Relaxed crystal structures

Y2MoO6 (I41/acd), relaxed in HSE06:
{"group": "I4_1/acd", "origin": 1, "cell": {"a": 5.478, "c": 30.881}, "sites": [["Mo", "8a", 0, 0, 0], ["Y", "16d", 0, 0, 0.1613], ["O", "16e", 0.25, 0.2575, 0.125], ["O", "32g", 0.177, 0.1717, 0.037]]}

Y2Bi4O9 (C222), relaxed in HSE06:
{"group": "C222", "cell": {"a": 5.457, "b": 16.475, "c": 5.466}, "sites": [["Y", "4k", 0.25, 0.25, 0.735], ["Bi", "8l", 0.2415, 0.0979, 0.2364], ["O", "2a", 0, 0, 0], ["O", "4g", 0, 0.1699, 0], ["O", "4g", 0, 0.3386, 0], ["O", "4h", 0, 0.1583, 0.5], ["O", "4h", 0, 0.3266, 0.5]]}

Y2ZrMoO8 (P4/nbm), relaxed in HSE06:
{"group": "P4/nbm", "origin": 1, "cell": {"a": 5.405, "c": 10.233}, "sites": [["Mo", "2c", 0, 0.5, 0], ["Zr", "2d", 0, 0.5, 0.5], ["Y", "4g", 0, 0, 0.2665], ["O", "8m", 0.1764, 0.6764, 0.1122], ["O", "8m", 0.2944, 0.7944, 0.3739]]}

YTh2TaO8 (P2/c), relaxed in HSE06:
{"group": "P2/c", "cell": {"a": 10.738, "b": 5.573, "c": 5.483, "beta": 93.53}, "sites": [["Y", "2e", 0, 0.2544, 0.25], ["Ta", "2f", 0.5, 0.3144, 0.25], ["Th", "4g", 0.2413, 0.7556, 0.2798], ["O", "4g", 0.1283, -0.0168, 0.0016], ["O", "4g", 0.1302, 0.4846, 0.0274], ["O", "4g", 0.3928, 0.4325, 0.511], ["O", "4g", 0.38, 0.0983, 0.127]]}

Y2Th3MoO12 (P4/nbm), relaxed in r2SCAN:
{"group": "P4/nbm", "origin": 1, "cell": {"a": 5.56, "c": 16.104}, "sites": [["Mo", "2c", 0, 0.5, 0], ["Y", "4g", 0, 0, 0.1684], ["Th", "4h", 0, 0.5, 0.3251], ["Th", "2b", 0, 0, 0.5], ["O", "8m", 0.174, 0.674, 0.0711], ["O", "8m", 0.2559, 0.7559, 0.238], ["O", "8m", 0.2484, 0.7484, 0.4126]]}

YZrTaO6 (Cc), relaxed in r2SCAN:
{"group": "Cc", "cell": {"a": 15.358, "b": 5.411, "c": 5.198, "beta": 92.53}, "sites": [["Ta", "4a", 0, 0.3072, 0.25], ["Zr", "4a", 0.1754, 0.77, 0.265], ["Y", "4a", 0.8303, 0.7641, 0.2915], ["O", "4a", 0.2476, 0.0154, 0.0276], ["O", "4a", 0.2358, 0.507, 0.0313], ["O", "4a", 0.926, 0.4313, 0.5229], ["O", "4a", 0.0644, 0.3747, -0.0714], ["O", "4a", 0.9154, 0.0827, 0.138], ["O", "4a", 0.0904, 0.126, 0.4213]]}

YZr2TaO8 (P2/c), relaxed in HSE06:
{"group": "P2/c", "cell": {"a": 10.228, "b": 5.373, "c": 5.141, "beta": 90.56}, "sites": [["Y", "2e", 0, 0.2597, 0.25], ["Ta", "2f", 0.5, 0.3056, 0.25], ["Zr", "4g", 0.7616, 0.768, 0.2334], ["O", "4g", 0.8673, 0.029, -0.0108], ["O", "4g", 0.8581, 0.5243, 0.0022], ["O", "4g", 0.6009, 0.3906, 0.933], ["O", "4g", 0.6312, 0.1125, 0.4054]]}

YHf2TaO8 (P2/c), relaxed in r2SCAN:
{"group": "P2/c", "cell": {"a": 10.218, "b": 5.358, "c": 5.129, "beta": 90.2}, "sites": [["Y", "2e", 0, 0.26, 0.25], ["Ta", "2f", 0.5, 0.3036, 0.25], ["Hf", "4g", 0.7618, 0.7685, 0.2362], ["O", "4g", 0.867, 0.0268, -0.0068], ["O", "4g", 0.856, 0.5208, -0.0005], ["O", "4g", 0.6004, 0.3885, 0.93], ["O", "4g", 0.632, 0.1121, 0.4084]]}

YHf2NbO8 (P2/c), relaxed in r2SCAN:
{"group": "P2/c", "cell": {"a": 10.219, "b": 5.361, "c": 5.129, "beta": 90.08}, "sites": [["Y", "2e", 0, 0.2587, 0.25], ["Nb", "2f", 0.5, 0.2996, 0.25], ["Hf", "4g", 0.7619, 0.7664, 0.2379], ["O", "4g", 0.8665, 0.0268, -0.0064], ["O", "4g", 0.8566, 0.5208, 0.0002], ["O", "4g", 0.6011, 0.3879, 0.9318], ["O", "4g", 0.6315, 0.1135, 0.412]]}

YHfTaO6 (C2/c), relaxed in HSE06:
{"group": "C2/c", "cell": {"a": 31.248, "b": 5.403, "c": 5.177, "beta": 102.09}, "sites": [["Y", "4d", 0.25, 0.25, 0.5], ["Y", "4e", 0, 0.763, 0.25], ["Ta", "8f", 0.0835, 0.3064, 0.2873], ["Hf", "8f", 0.1714, 0.7653, 0.3873], ["O", "8f", 0.2065, 0.0191, 0.1853], ["O", "8f", 0.2014, 0.5127, 0.1896], ["O", "8f", 0.1156, 0.3744, -0.0016], ["O", "8f", 0.1278, 0.13, 0.5133], ["O", "8f", 0.0449, 0.4364, 0.5148], ["O", "8f", 0.0421, 0.0789, 0.1298]]}

YHfTaO6 (P21/c), relaxed in HSE06:
{"group": "P2_1/c", "cell": {"a": 5.276, "b": 15.013, "c": 5.683, "beta": 89.77}, "sites": [["Y", "4e", 0.7585, 0.0005, 0.2162], ["Ta", "4e", 0.3075, 0.165, 0.3199], ["Hf", "4e", 0.7997, 0.1671, 0.6831], ["O", "4e", 0.4202, 0.0869, 0.0936], ["O", "4e", 0.9178, 0.0799, 0.9086], ["O", "4e", 0.0154, 0.0956, 0.4258], ["O", "4e", 0.499, 0.0927, 0.5684], ["O", "4e", 0.141, 0.2564, 0.131], ["O", "4e", 0.6201, 0.2629, 0.8761]]}

YHfTaO6 (Pc), relaxed in HSE06:
{"group": "Pc", "cell": {"a": 15.436, "b": 5.405, "c": 5.219, "beta": 95.95}, "sites": [["Ta", "2a", 0, 0.3098, 0.25], ["Hf", "2a", 0.1728, 0.7815, 0.3106], ["Hf", "2a", 0.3198, 0.2937, 0.3701], ["Y", "2a", 0.5013, 0.787, 0.2639], ["Ta", "2a", 0.6669, 0.3044, 0.2725], ["Y", "2a", 0.8324, 0.7652, 0.2692], ["O", "2a", 0.0599, 0.3662, 0.9294], ["O", "2a", 0.0942, 0.1271, 0.4297], ["O", "2a", 0.2216, 0.5, 0.5745], ["O", "2a", 0.2505, 0.9773, 0.5981], ["O", "2a", 0.3726, 0.3934, 0.7431], ["O", "2a", 0.4313, 0.1222, 0.3753], ["O", "2a", 0.5895, 0.4443, 0.5128], ["O", "2a", 0.5919, 0.075, 0.1068], ["O", "2a", 0.7454, 0.4404, 0.0332], ["O", "2a", 0.7529, 0.0861, 0.4195], ["O", "2a", 0.9251, 0.4329, 0.5089], ["O", "2a", 0.919, 0.0802, 0.1247]]}
